Relaxed point defects in ZnIn2P4S12 (P2/c)

Each is one defect in a periodic cell, named by the atoms that it adds and removes. Nearby atoms may have rearranged, and its site needn't be the most stable one. Unless it was free, the lattice is the bulk crystal's, which may come from another functional.

In in place of one P atom (In9P15S48Zn4, charge -3, atomic moments summing to 0.7 μB), loosely relaxed in r2SCAN+rVV10:
76
Lattice="-12.0762 0 0.0404 -6.0381 10.4698 0.0202 -2.1038 0 -13.0877" pbc="T T T"
S -13.177 0.094 -11.467
S -4.062 1.672 -11.508
S -13.246 3.653 -11.539
S -10.109 1.553 -11.449
S -7.202 3.572 -11.437
S -10.236 5.188 -11.362
S -16.374 5.281 -11.43
S -7.238 6.962 -11.352
S -10.04 8.793 -11.419
S -13.196 10.455 -11.415
S -13.091 6.996 -11.329
S -16.086 8.658 -11.33
P -3.028 0.053 -10.936
P -6.239 5.229 -10.885
P -15.109 10.421 -10.846
P -12.217 5.198 -10.72
In -15.157 3.416 -9.754
Zn -9.233 6.832 -9.776
Zn -15.034 6.942 -9.776
In -18.194 8.875 -9.788
In -12.052 8.851 -9.685
In -9.24 3.295 -9.648
P -3.032 0.1 -8.707
P -6.149 5.234 -8.682
P -15.113 10.416 -8.618
S -4.961 0.244 -8.196
S -5.301 3.505 -8.188
In -12.136 5.188 -8.158
S -8.094 8.866 -8.155
S -7.95 1.52 -8.146
S -14.036 1.709 -8.15
S -14.539 5.299 -8.14
S -8.105 5.252 -8.133
S -17.308 6.983 -8.142
S -10.878 7.251 -8.118
S -14.169 8.677 -8.117
S -17.031 10.405 -8.055
S -10.934 3.208 -7.846
S -8.939 6.881 -4.985
S -12.158 8.96 -4.994
S -5.997 1.804 -4.855
S -3.078 3.502 -4.875
S -12.223 5.146 -4.911
S -15.075 6.913 -4.876
S -6.089 8.841 -4.907
S -15.196 10.413 -4.881
S -9.168 10.458 -4.936
S -12.028 1.737 -4.824
S -9.074 3.51 -4.826
S -6.086 5.171 -4.841
P -5.056 0.036 -4.389
P -14.17 5.221 -4.329
P -8.072 5.24 -4.347
P -17.114 10.456 -4.312
In -2.039 1.587 -3.268
Zn -5.053 3.498 -3.251
In -8.067 1.588 -3.242
Zn -11.06 3.556 -3.236
In -5.066 7.117 -3.238
In -11.082 7.205 -3.241
P -5.047 0.029 -2.144
P -14.095 5.239 -2.111
P -8.035 5.203 -2.133
P -17.151 10.459 -2.086
S -4.103 1.798 -1.655
S -13.102 3.505 -1.651
S -4.009 5.161 -1.658
S -10.145 1.738 -1.619
S -7.042 3.49 -1.635
S -9.984 5.129 -1.593
S -13.012 10.417 -1.561
S -6.998 10.399 -1.578
S -13.206 6.869 -1.47
S -7.11 6.879 -1.548
S -16.119 8.84 -1.518
S -10.016 8.96 -1.493

In in place of one S atom (In9P16S47Zn4, charge +1), loosely relaxed in r2SCAN+rVV10:
76
Lattice="-12.0762 0 0.0404 -6.0381 10.4698 0.0202 -2.1038 0 -13.0877" pbc="T T T"
S -6.881 3.62 -11.717
S -7.185 0.136 -11.464
S -10.174 1.655 -11.476
S -4.072 1.695 -11.487
S -7.126 6.993 -11.5
S -13.19 0.141 -11.433
S -13.077 3.601 -11.372
S -16.173 5.372 -11.427
S -13.088 7.009 -11.411
S -16.097 8.752 -11.401
S -10.045 8.807 -11.409
S -10.188 5.326 -11.319
P -6.073 5.327 -11.007
P -9.109 0.034 -10.932
P -3.039 0.083 -10.917
P -12.181 5.286 -10.773
In -8.792 3.336 -10.156
Zn -15.093 7.024 -9.829
Zn -9.237 7.055 -9.751
In -18.236 8.855 -9.849
In -12.122 8.947 -9.782
In -15.151 3.411 -9.749
P -6.101 5.249 -8.791
P -9.16 0.021 -8.706
P -3.095 0.075 -8.685
P -12.145 5.283 -8.582
S -8.126 5.225 -8.358
S -8.175 1.717 -8.178
S -5.225 3.566 -8.209
S -14.198 5.407 -8.216
S -17.261 6.974 -8.197
S -11.188 7.081 -8.178
S -14.216 8.795 -8.155
S -8.174 8.785 -8.181
S -5.019 0.141 -8.134
S -17.118 10.443 -8.09
S -14.153 1.706 -8.039
In -10.901 2.747 -7.193
S -9.046 6.873 -4.963
S -12.169 5.148 -4.851
S -6.135 5.183 -4.885
S -15.08 6.863 -4.927
S -12.139 8.81 -4.909
S -6.091 8.797 -4.914
S -9.173 10.405 -4.883
S -15.232 10.454 -4.921
S -6.037 1.7 -4.842
S -9.092 3.478 -4.762
S -3.061 3.456 -4.849
S -12.103 1.687 -4.724
P -14.16 5.194 -4.346
P -8.102 5.238 -4.342
P -17.133 10.405 -4.289
P -11.097 10.424 -4.333
Zn -5.068 3.477 -3.277
In -11.083 7.12 -3.251
In -5.037 7.099 -3.252
In -8.072 1.511 -3.183
In -2.103 1.523 -3.16
Zn -11.094 3.501 -3.125
P -14.067 5.213 -2.14
P -8.03 5.228 -2.135
P -17.151 10.417 -2.06
P -11.133 10.414 -2.1
S -7.057 3.494 -1.65
S -3.971 5.168 -1.667
S -10.143 1.705 -1.593
S -4.159 1.712 -1.608
S -13.108 3.483 -1.608
S -10.009 5.199 -1.606
S -13.124 6.873 -1.567
S -7.091 6.887 -1.56
S -16.091 8.808 -1.525
S -10.074 8.812 -1.543
S -13.051 10.334 -1.528
S -6.991 10.351 -1.521

In in place of one S atom (In9P16S47Zn4, charge +3), loosely relaxed in r2SCAN+rVV10:
76
Lattice="-12.0762 0 0.0404 -6.0381 10.4698 0.0202 -2.1038 0 -13.0877" pbc="T T T"
S -6.767 3.607 -11.738
S -4.117 1.608 -11.455
S -10.131 1.651 -11.497
S -7.063 6.969 -11.495
S -13.239 0.075 -11.442
S -16.081 5.359 -11.362
S -7.145 0.149 -11.325
S -13.023 3.485 -11.285
S -10.18 5.321 -11.284
S -10.079 8.71 -11.339
S -16.067 8.761 -11.302
S -13.103 6.873 -11.13
P -5.998 5.319 -10.994
P -3.075 0.005 -10.882
P -9.085 0.053 -10.873
P -12.118 5.126 -10.631
In -8.73 3.378 -10.284
In -18.244 8.859 -9.823
In -15.168 3.316 -9.747
Zn -15.152 6.969 -9.661
Zn -9.171 7.045 -9.704
In -12.139 8.864 -9.696
P -6.038 5.232 -8.776
P -9.226 0.087 -8.647
P -9.156 10.457 -8.625
P -12.064 5.122 -8.392
S -8.063 5.223 -8.359
S -5.163 3.568 -8.151
S -17.168 6.974 -8.175
S -8.152 8.716 -8.152
S -11.17 0.214 -8.12
S -8.421 1.926 -8.062
S -14.226 1.631 -7.991
S -14.066 5.161 -7.996
S -11.131 6.878 -7.968
S -14.273 8.872 -8.027
S -11.072 10.425 -8.009
In -10.743 2.858 -7.05
S -6.066 8.831 -5.09
S -12.033 1.755 -5.01
S -6.168 5.215 -5
S -15.072 6.886 -4.985
S -9.078 6.962 -5.013
S -15.168 10.46 -5.023
S -6.038 1.722 -4.855
S -9.166 3.535 -4.876
S -3.085 3.486 -4.89
S -12.144 8.833 -4.894
S -9.172 10.423 -4.88
S -12.169 5.168 -4.835
P -8.132 5.316 -4.471
P -17.097 10.436 -4.488
P -14.174 5.22 -4.373
P -11.097 10.446 -4.32
In -5.066 7.132 -3.366
Zn -5.099 3.516 -3.309
In -8.062 1.456 -3.215
In -2.185 1.624 -3.207
In -11.087 7.178 -3.219
Zn -11.142 3.578 -3.137
P -11.147 0 -2.265
P -8.056 5.249 -2.251
P -14.105 5.243 -2.167
P -11.142 10.44 -2.083
S -7.094 3.51 -1.766
S -10.18 1.75 -1.738
S -13.146 3.492 -1.653
S -10.017 5.232 -1.66
S -4.013 5.212 -1.722
S -7.101 6.895 -1.665
S -16.126 8.876 -1.671
S -7.02 10.38 -1.717
S -4.191 1.75 -1.601
S -13.153 6.886 -1.57
S -10.081 8.846 -1.505
S -13.063 10.336 -1.513

In in place of one S atom (In9P16S47Zn4, charge -1), loosely relaxed in r2SCAN+rVV10:
76
Lattice="-12.0762 0 0.0404 -6.0381 10.4698 0.0202 -2.1038 0 -13.0877" pbc="T T T"
S -10.136 1.474 -11.723
S -10.314 5.549 -11.591
S -7.151 0.056 -11.498
S -4.07 1.718 -11.478
S -7.149 3.589 -11.468
S -13.181 0.169 -11.434
S -13.099 3.639 -11.424
S -16.305 5.279 -11.421
S -13.236 7.039 -11.376
S -7.167 6.975 -11.404
S -16.096 8.679 -11.39
S -10.026 8.827 -11.408
P -3.033 0.102 -10.918
P -6.195 5.23 -10.9
P -12.203 5.353 -10.868
P -15.126 10.456 -10.946
In -9.412 3.413 -9.964
In -15.161 3.444 -9.753
Zn -9.152 6.938 -9.814
Zn -15.151 6.984 -9.805
In -18.186 8.891 -9.836
In -12.108 8.934 -9.779
P -9.05 0.009 -8.713
P -3.057 0.09 -8.69
P -12.08 5.24 -8.651
P -6.1 5.299 -8.691
S -14.138 5.368 -8.234
S -17.143 7.022 -8.227
S -11.1 7.041 -8.25
S -14.192 8.711 -8.185
S -8.146 8.812 -8.186
S -11.006 0.02 -8.147
S -4.983 0.155 -8.144
S -7.984 1.547 -8.089
S -14.119 1.734 -8.061
S -5.163 3.633 -8.114
S -8.03 5.407 -8.128
In -10.784 2.835 -7.428
S -6.121 5.187 -4.857
S -15.076 6.871 -4.898
S -9.037 6.878 -4.928
S -12.121 8.813 -4.929
S -6.096 8.802 -4.897
S -15.238 10.437 -4.902
S -9.164 10.423 -4.912
S -6.024 1.706 -4.85
S -9.075 3.485 -4.787
S -3.057 3.47 -4.832
S -12.172 5.165 -4.837
S -12.103 1.691 -4.746
P -11.083 10.431 -4.353
P -14.157 5.202 -4.318
P -8.094 5.232 -4.33
P -17.141 10.417 -4.28
Zn -5.057 3.475 -3.256
In -8.073 1.521 -3.205
In -2.072 1.511 -3.169
Zn -11.098 3.481 -3.179
In -11.096 7.114 -3.249
In -5.039 7.104 -3.235
P -14.072 5.206 -2.111
P -8.03 5.221 -2.127
P -11.122 10.411 -2.123
P -17.153 10.422 -2.05
S -10.145 1.712 -1.601
S -4.144 1.705 -1.617
S -13.102 3.481 -1.602
S -7.061 3.488 -1.639
S -10.016 5.182 -1.628
S -3.975 5.165 -1.635
S -7.087 6.884 -1.557
S -10.067 8.808 -1.561
S -13.039 10.323 -1.568
S -13.127 6.866 -1.542
S -16.095 8.813 -1.507
S -6.985 10.356 -1.495

In in place of one S atom (In9P16S47Zn4, charge -3), loosely relaxed in r2SCAN+rVV10:
76
Lattice="-12.0762 0 0.0404 -6.0381 10.4698 0.0202 -2.1038 0 -13.0877" pbc="T T T"
S -12.808 3.548 -11.653
S -10.041 1.614 -11.532
S -7.028 3.605 -11.507
S -16.266 5.371 -11.465
S -13.225 0.146 -11.417
S -10.097 5.361 -11.41
S -7.131 7 -11.414
S -16.083 8.75 -11.398
S -10.068 8.842 -11.407
S -13.143 10.468 -11.424
S -4.051 1.752 -11.321
S -13.106 6.906 -11.293
P -9.03 0.006 -10.913
P -6.109 5.29 -10.916
P -3.07 0.094 -10.841
P -12.057 5.182 -10.829
In -9.041 3.358 -9.854
Zn -15.252 6.962 -9.869
Zn -9.114 6.985 -9.839
In -18.198 8.958 -9.793
In -14.752 3.43 -9.703
In -12.102 8.813 -9.691
P -9.083 0.031 -8.688
P -6.096 5.268 -8.695
P -12.011 5.163 -8.592
P -9.104 10.456 -8.588
S -10.952 6.949 -8.251
S -7.996 1.627 -8.156
S -10.948 3.502 -8.156
S -8.07 5.288 -8.218
S -17.265 7.072 -8.211
S -14.266 8.667 -8.193
S -8.164 8.673 -8.212
S -5.005 0.038 -8.082
S -11.008 0.088 -8.139
S -5.183 3.681 -8.011
S -14.061 1.482 -7.889
In -14.546 5.477 -7.57
S -6.089 1.65 -4.858
S -12.081 1.732 -4.874
P -14.232 5.195 -4.879
S -8.943 6.928 -4.886
S -15.253 7.018 -4.874
S -12.175 8.784 -4.937
S -6.177 8.858 -4.886
S -9.219 10.311 -4.866
S -15.258 10.434 -4.883
S -3.302 3.331 -4.822
S -9.047 3.485 -4.821
S -11.935 5.191 -4.829
S -6.13 5.192 -4.841
P -8.09 5.226 -4.327
P -11.15 10.392 -4.344
P -17.18 10.465 -4.327
In -2.117 1.59 -3.314
Zn -11.164 3.545 -3.272
In -11.12 7.062 -3.297
In -8.108 1.561 -3.207
Zn -5.068 3.52 -3.221
In -5.067 7.137 -3.22
P -14.109 5.232 -2.512
P -11.177 0.02 -2.115
P -8.036 5.222 -2.121
P -11.169 10.396 -2.112
S -13.171 3.522 -1.796
S -3.953 5.184 -1.765
S -13.195 6.852 -1.734
S -4.162 1.651 -1.604
S -10.199 1.777 -1.647
S -7.049 3.488 -1.637
S -9.985 5.188 -1.58
S -10.151 8.762 -1.562
S -13.096 10.347 -1.551
S -7.054 10.464 -1.566
S -7.085 6.881 -1.535
S -16.188 8.893 -1.477

In in place of one S atom (In9P16S47Zn4, charge +2, atomic moments summing to 0.7 μB), relaxed in r2SCAN+rVV10:
76
Lattice="-12.0762 0 0.0404 -6.0381 10.4698 0.0202 -2.1038 0 -13.0877" pbc="T T T"
S -6.808 3.602 -11.725
S -10.14 1.644 -11.489
S -4.087 1.635 -11.469
S -7.079 6.969 -11.5
S -13.206 0.096 -11.438
S -7.155 0.129 -11.406
S -16.111 5.356 -11.384
S -16.075 8.747 -11.357
S -10.044 8.736 -11.362
S -13.033 3.525 -11.315
S -10.17 5.316 -11.282
S -13.089 6.93 -11.284
P -6.023 5.314 -11.001
P -9.087 0.032 -10.91
P -3.047 0.03 -10.897
P -12.144 5.201 -10.704
In -8.745 3.343 -10.22
In -18.229 8.847 -9.84
In -12.124 8.894 -9.75
In -15.154 3.352 -9.75
Zn -15.125 6.985 -9.724
Zn -9.211 7.039 -9.683
P -6.06 5.236 -8.783
P -9.176 0.043 -8.683
P -3.098 0.028 -8.663
P -12.118 5.221 -8.493
S -8.083 5.211 -8.351
S -5.183 3.565 -8.175
S -17.206 6.971 -8.187
S -8.151 8.748 -8.162
S -5.021 0.039 -8.088
S -11.107 0.083 -8.108
S -8.278 1.801 -8.113
S -14.141 5.303 -8.108
S -11.171 6.992 -8.063
S -14.23 8.819 -8.094
S -14.179 1.665 -8.014
In -10.801 2.784 -7.132
S -9.178 0 -4.992
S -15.085 6.888 -4.954
S -9.074 6.916 -4.992
S -6.09 8.818 -4.997
S -12.081 1.723 -4.859
S -6.046 1.721 -4.853
S -3.085 3.486 -4.881
S -6.159 5.208 -4.939
S -12.156 8.83 -4.902
S -9.186 10.414 -4.893
S -9.13 3.505 -4.816
S -12.177 5.165 -4.847
P -14.175 5.218 -4.365
P -8.126 5.279 -4.404
P -17.129 10.426 -4.378
P -11.109 10.443 -4.333
Zn -5.09 3.511 -3.294
In -5.059 7.126 -3.301
In -8.078 1.501 -3.203
In -2.141 1.582 -3.217
In -11.094 7.158 -3.237
Zn -11.126 3.542 -3.139
P -14.093 5.235 -2.159
P -8.052 5.247 -2.19
P -11.144 10.441 -2.098
P -17.178 10.45 -2.144
S -10.17 1.735 -1.66
S -7.082 3.512 -1.703
S -3.999 5.201 -1.695
S -4.174 1.744 -1.624
S -13.136 3.492 -1.642
S -10.024 5.222 -1.635
S -13.147 6.886 -1.571
S -7.108 6.901 -1.61
S -16.119 8.85 -1.585
S -7.018 10.383 -1.62
S -10.09 8.84 -1.527
S -13.064 10.354 -1.523

In in place of one S atom (In9P16S47Zn4, charge -2, atomic moments summing to 0.6 μB), loosely relaxed in r2SCAN+rVV10:
76
Lattice="-12.0762 0 0.0404 -6.0381 10.4698 0.0202 -2.1038 0 -13.0877" pbc="T T T"
S -16.326 5.285 -11.665
S -12.836 3.579 -11.599
S -7.091 0.043 -11.47
S -13.172 0.133 -11.457
S -10.044 1.648 -11.489
S -7.124 3.594 -11.545
S -16.109 8.82 -11.523
S -4.017 1.732 -11.401
S -10.112 5.366 -11.396
S -7.108 7.004 -11.431
S -10.024 8.839 -11.426
S -13.106 6.949 -11.329
P -6.138 5.244 -10.998
P -9.014 0.032 -10.935
P -3.01 0.092 -10.89
P -12.063 5.227 -10.808
Zn -15.284 6.961 -10.258
Zn -9.075 6.993 -9.856
In -9.067 3.369 -9.764
In -14.836 3.468 -9.832
In -18.143 8.926 -9.819
In -12.042 8.891 -9.73
P -6.032 5.173 -8.781
P -2.985 0.026 -8.657
P -15.107 10.425 -8.687
P -12.06 5.295 -8.572
S -16.936 6.864 -8.355
S -10.915 7.022 -8.27
S -5.292 3.475 -8.152
S -7.974 5.36 -8.215
S -14.177 8.643 -8.245
S -8.072 8.705 -8.223
S -10.984 0.008 -8.137
S -4.91 0.058 -8.084
S -8.016 1.556 -8.129
S -11.018 3.612 -8.107
S -13.984 1.569 -8.011
In -14.726 4.99 -7.354
S -8.971 6.931 -4.878
S -12.182 8.802 -4.9
S -6.189 8.862 -4.884
S -9.229 10.342 -4.853
S -15.284 10.442 -4.885
S -12.112 1.748 -4.846
S -6.099 1.672 -4.835
S -9.083 3.5 -4.806
S -11.988 5.249 -4.771
S -6.144 5.183 -4.826
S -15.209 7.02 -4.814
S -3.322 3.359 -4.731
P -14.218 5.217 -4.653
P -11.163 0.005 -4.335
P -8.109 5.236 -4.317
P -11.157 10.415 -4.318
In -2.129 1.585 -3.26
Zn -11.166 3.553 -3.259
In -8.132 1.558 -3.207
In -11.117 7.103 -3.233
In -5.097 7.143 -3.219
Zn -5.106 3.506 -3.143
P -14.121 5.245 -2.36
P -11.188 0.019 -2.103
P -8.056 5.232 -2.109
P -11.183 10.42 -2.085
S -13.168 3.525 -1.725
S -3.987 5.212 -1.701
S -4.175 1.673 -1.564
S -10.214 1.776 -1.634
S -7.089 3.49 -1.616
S -10.006 5.195 -1.566
S -13.193 6.871 -1.635
S -7.107 6.889 -1.519
S -10.151 8.797 -1.52
S -16.194 8.888 -1.486
S -13.11 10.363 -1.532
S -7.064 10.446 -1.546

P in place of one Zn atom (In8P17S48Zn3, charge -1), loosely relaxed in r2SCAN+rVV10:
76
Lattice="-12.0762 0 0.0404 -6.0381 10.4698 0.0202 -2.1038 0 -13.0877" pbc="T T T"
S -16.328 9.106 -11.735
S -13.314 0.112 -11.502
S -7.217 0.076 -11.495
S -10.074 1.847 -11.483
S -7.045 3.589 -11.486
S -13.072 6.946 -11.46
S -7.033 6.987 -11.46
S -4.185 1.642 -11.43
S -13.102 3.573 -11.417
S -10.14 8.736 -11.392
S -10.182 5.299 -11.312
S -16.166 5.282 -11.194
P -9.17 0.123 -11.004
P -3.142 0.024 -10.93
P -6.153 5.257 -10.904
P -12.187 5.244 -10.817
In -18.153 8.983 -9.882
P -15.471 6.818 -9.812
Zn -9.236 7.025 -9.787
In -12.289 8.838 -9.785
In -15.091 3.293 -9.672
In -9.06 3.383 -9.742
P -9.161 0.037 -8.738
P -6.079 5.231 -8.681
P -9.187 10.43 -8.678
P -12.097 5.16 -8.582
S -17.104 6.995 -8.308
S -8.195 8.686 -8.256
S -11.088 0.099 -8.17
S -8.038 5.357 -8.163
S -5.069 0.005 -8.141
S -8.074 1.627 -8.14
S -11.003 3.568 -8.06
S -11.187 6.956 -8.148
S -14.263 8.804 -8.105
S -14.156 1.538 -8.033
S -5.141 3.623 -8.036
S -13.94 4.934 -7.854
S -6.077 8.828 -4.97
S -12.045 1.733 -4.852
S -5.997 1.723 -4.871
S -6.13 5.203 -4.862
S -15.076 6.882 -4.915
S -9.042 6.894 -4.916
S -12.124 8.821 -4.91
S -15.2 10.422 -4.925
S -9.159 10.397 -4.923
S -9.086 3.502 -4.836
S -3.056 3.493 -4.839
S -12.156 5.201 -4.814
P -17.117 10.449 -4.357
P -11.077 10.438 -4.357
P -14.145 5.227 -4.321
P -8.11 5.234 -4.341
In -8.077 1.562 -3.259
In -2.042 1.557 -3.272
Zn -5.051 3.481 -3.251
In -5.07 7.124 -3.27
Zn -11.09 3.483 -3.232
In -11.103 7.125 -3.216
P -14.076 5.223 -2.115
P -8.033 5.223 -2.136
P -17.162 10.443 -2.125
P -11.117 10.45 -2.131
S -4.105 1.727 -1.651
S -7.06 3.491 -1.656
S -10.151 1.72 -1.64
S -13.104 3.492 -1.624
S -10.01 5.168 -1.618
S -3.977 5.176 -1.642
S -7.096 6.883 -1.552
S -16.123 8.826 -1.571
S -13.037 10.407 -1.573
S -7.005 10.386 -1.597
S -13.145 6.882 -1.517
S -10.086 8.835 -1.55

P in place of one In atom (In7P17S48Zn4, charge +2), loosely relaxed in r2SCAN+rVV10:
76
Lattice="-12.0762 0 0.0404 -6.0381 10.4698 0.0202 -2.1038 0 -13.0877" pbc="T T T"
S -9.858 1.614 -11.573
S -13.207 3.734 -11.557
S -4.13 1.68 -11.547
S -7.094 3.632 -11.503
S -19.361 10.458 -11.486
S -16.251 5.32 -11.398
S -10.18 5.268 -11.398
S -7.124 7.029 -11.406
S -16.083 8.734 -11.366
S -13.03 7.15 -11.26
S -10.317 8.758 -11.27
S -13.032 10.301 -11.24
P -3.15 0.059 -10.946
P -12.149 5.277 -10.894
P -6.157 5.286 -10.908
P -15.069 10.426 -10.836
In -15.238 3.376 -9.798
In -9.072 3.365 -9.766
Zn -9.079 6.945 -9.803
Zn -15.239 6.959 -9.754
P -12.141 8.826 -9.79
In -18.183 8.919 -9.761
P -9.045 0.048 -8.654
P -12.17 5.278 -8.7
P -6.087 5.278 -8.698
P -9.212 10.44 -8.722
S -11.245 7.132 -8.321
S -13.955 8.748 -8.295
S -11.244 10.286 -8.325
S -14.142 5.277 -8.183
S -8.075 5.3 -8.168
S -8.209 8.749 -8.191
S -8.068 1.679 -8.066
S -5.163 3.619 -8.108
S -17.197 7.018 -8.149
S -2.335 1.635 -8.043
S -11.145 3.717 -8.037
S -16.973 10.402 -8.008
S -12.034 1.713 -4.86
S -6 1.714 -4.87
S -3.055 3.496 -4.857
S -6.127 5.192 -4.868
S -15.07 6.891 -4.915
S -9.044 6.882 -4.945
S -12.137 8.815 -4.909
S -6.087 8.817 -4.937
S -15.186 10.391 -4.895
S -9.17 10.382 -4.943
S -9.091 3.486 -4.826
S -12.164 5.196 -4.85
P -8.109 5.224 -4.352
P -11.084 10.431 -4.355
P -14.143 5.229 -4.329
P -17.112 10.433 -4.338
In -2.038 1.547 -3.291
Zn -5.052 3.487 -3.257
In -5.051 7.117 -3.26
In -8.069 1.548 -3.237
Zn -11.09 3.482 -3.236
In -11.09 7.118 -3.239
P -14.064 5.218 -2.123
P -8.029 5.226 -2.146
P -17.148 10.436 -2.108
P -11.102 10.435 -2.126
S -4.097 1.718 -1.655
S -13.096 3.478 -1.65
S -7.055 3.491 -1.662
S -10.141 1.719 -1.63
S -10.008 5.182 -1.628
S -3.969 5.176 -1.648
S -7.088 6.885 -1.559
S -10.057 8.821 -1.564
S -6.998 10.381 -1.591
S -13.118 6.873 -1.523
S -16.103 8.824 -1.541
S -13.017 10.376 -1.54

P in place of one In atom (In7P17S48Zn4, charge -2), loosely relaxed in r2SCAN+rVV10:
76
Lattice="-12.0762 0 0.0404 -6.0381 10.4698 0.0202 -2.1038 0 -13.0877" pbc="T T T"
S -12.957 3.636 -11.74
S -7.182 0.083 -11.461
S -10.137 1.651 -11.484
S -10.098 8.72 -11.458
S -13.2 0.058 -11.427
S -7.078 3.593 -11.427
S -16.309 5.351 -11.429
S -10.127 5.353 -11.393
S -13.179 6.968 -11.389
S -16.089 8.746 -11.395
S -7.154 6.983 -11.332
S -4.108 1.629 -11.249
P -12.151 5.216 -10.989
P -9.112 0.027 -10.914
P -9.079 10.394 -10.92
P -6.13 5.26 -10.822
P -15.192 2.919 -9.795
In -9.131 3.383 -9.793
Zn -9.141 6.941 -9.78
In -12.206 8.834 -9.807
In -18.137 8.852 -9.762
Zn -15.175 6.695 -9.749
P -12.14 5.247 -8.758
P -9.14 0.032 -8.684
P -9.189 10.394 -8.678
P -6.122 5.228 -8.59
S -14.242 1.652 -8.279
S -11.19 3.585 -8.16
S -8.146 5.345 -8.184
S -17.167 6.983 -8.152
S -11.129 6.982 -8.239
S -14.251 8.747 -8.157
S -11.07 0.08 -8.135
S -8.099 1.655 -8.119
S -14.043 5.292 -8.117
S -8.153 8.734 -8.143
S -11.1 10.464 -8.132
S -5.331 3.647 -7.824
S -12.022 1.731 -4.852
S -5.983 1.738 -4.874
S -3.048 3.494 -4.866
S -12.16 5.156 -4.856
S -6.108 5.193 -4.852
S -15.043 6.89 -4.903
S -8.991 6.897 -4.947
S -12.102 8.841 -4.939
S -6.073 8.838 -4.948
S -15.185 10.409 -4.902
S -9.144 10.417 -4.929
S -9.074 3.507 -4.846
P -8.087 5.237 -4.35
P -11.067 10.449 -4.361
P -14.129 5.223 -4.334
P -17.107 10.446 -4.34
In -8.057 1.577 -3.262
In -2.031 1.581 -3.276
Zn -5.048 3.52 -3.275
Zn -11.083 3.507 -3.235
In -11.081 7.124 -3.244
In -5.054 7.124 -3.248
P -14.074 5.222 -2.123
P -8.036 5.224 -2.14
P -17.142 10.454 -2.107
P -11.097 10.45 -2.129
S -4.1 1.74 -1.658
S -7.054 3.493 -1.66
S -3.974 5.151 -1.653
S -10.135 1.736 -1.647
S -13.098 3.489 -1.634
S -10.009 5.172 -1.634
S -13.024 10.394 -1.578
S -6.989 10.412 -1.582
S -13.153 6.879 -1.537
S -7.108 6.876 -1.536
S -16.105 8.849 -1.522
S -10.06 8.854 -1.543

P in place of one In atom (In7P17S48Zn4, charge +1, atomic moments summing to 0.7 μB), loosely relaxed in r2SCAN+rVV10:
76
Lattice="-12.0762 0 0.0404 -6.0381 10.4698 0.0202 -2.1038 0 -13.0877" pbc="T T T"
S -13.287 0.028 -11.482
S -9.93 1.616 -11.548
S -4.118 1.683 -11.538
S -7.1 3.626 -11.496
S -13.163 3.652 -11.514
S -16.253 5.326 -11.391
S -10.193 5.27 -11.406
S -7.137 7.019 -11.392
S -16.087 8.738 -11.357
S -13.08 7.065 -11.334
S -10.265 8.781 -11.31
S -13.071 10.374 -11.26
P -3.129 0.056 -10.949
P -12.171 5.268 -10.895
P -6.158 5.281 -10.907
P -15.083 10.445 -10.83
In -15.199 3.38 -9.8
In -9.11 3.374 -9.771
Zn -15.16 6.985 -9.76
Zn -9.138 6.971 -9.798
In -18.187 8.917 -9.756
P -12.141 8.886 -9.788
P -12.141 5.257 -8.697
P -6.081 5.273 -8.701
P -9.206 10.454 -8.725
P -9.076 0.055 -8.646
S -11.213 10.355 -8.295
S -14.12 5.268 -8.176
S -8.065 5.304 -8.174
S -17.174 7.008 -8.167
S -11.2 7.042 -8.25
S -14.02 8.782 -8.249
S -8.211 8.752 -8.189
S -10.987 -0.001 -8.063
S -2.278 1.637 -8.066
S -8.085 1.691 -8.077
S -11.184 3.621 -8.087
S -5.151 3.614 -8.119
S -12.033 1.713 -4.858
S -6.002 1.713 -4.871
S -3.053 3.493 -4.859
S -12.16 5.188 -4.853
S -6.125 5.188 -4.865
S -15.07 6.885 -4.916
S -9.038 6.88 -4.939
S -12.128 8.814 -4.917
S -6.084 8.818 -4.94
S -15.187 10.39 -4.896
S -9.167 10.389 -4.942
S -9.09 3.486 -4.83
P -11.081 10.431 -4.357
P -14.14 5.224 -4.332
P -8.107 5.221 -4.349
P -17.111 10.433 -4.335
In -2.036 1.547 -3.286
Zn -5.05 3.48 -3.257
In -5.051 7.118 -3.261
In -8.071 1.547 -3.239
Zn -11.089 3.478 -3.236
In -11.089 7.115 -3.242
P -14.064 5.216 -2.127
P -8.03 5.22 -2.144
P -17.15 10.436 -2.106
P -11.105 10.433 -2.127
S -4.098 1.716 -1.655
S -7.055 3.486 -1.658
S -3.968 5.176 -1.652
S -10.142 1.719 -1.626
S -13.096 3.479 -1.647
S -10.009 5.176 -1.628
S -7.088 6.878 -1.558
S -10.062 8.82 -1.562
S -6.997 10.381 -1.586
S -13.12 6.873 -1.534
S -16.109 8.824 -1.533
S -13.019 10.376 -1.545
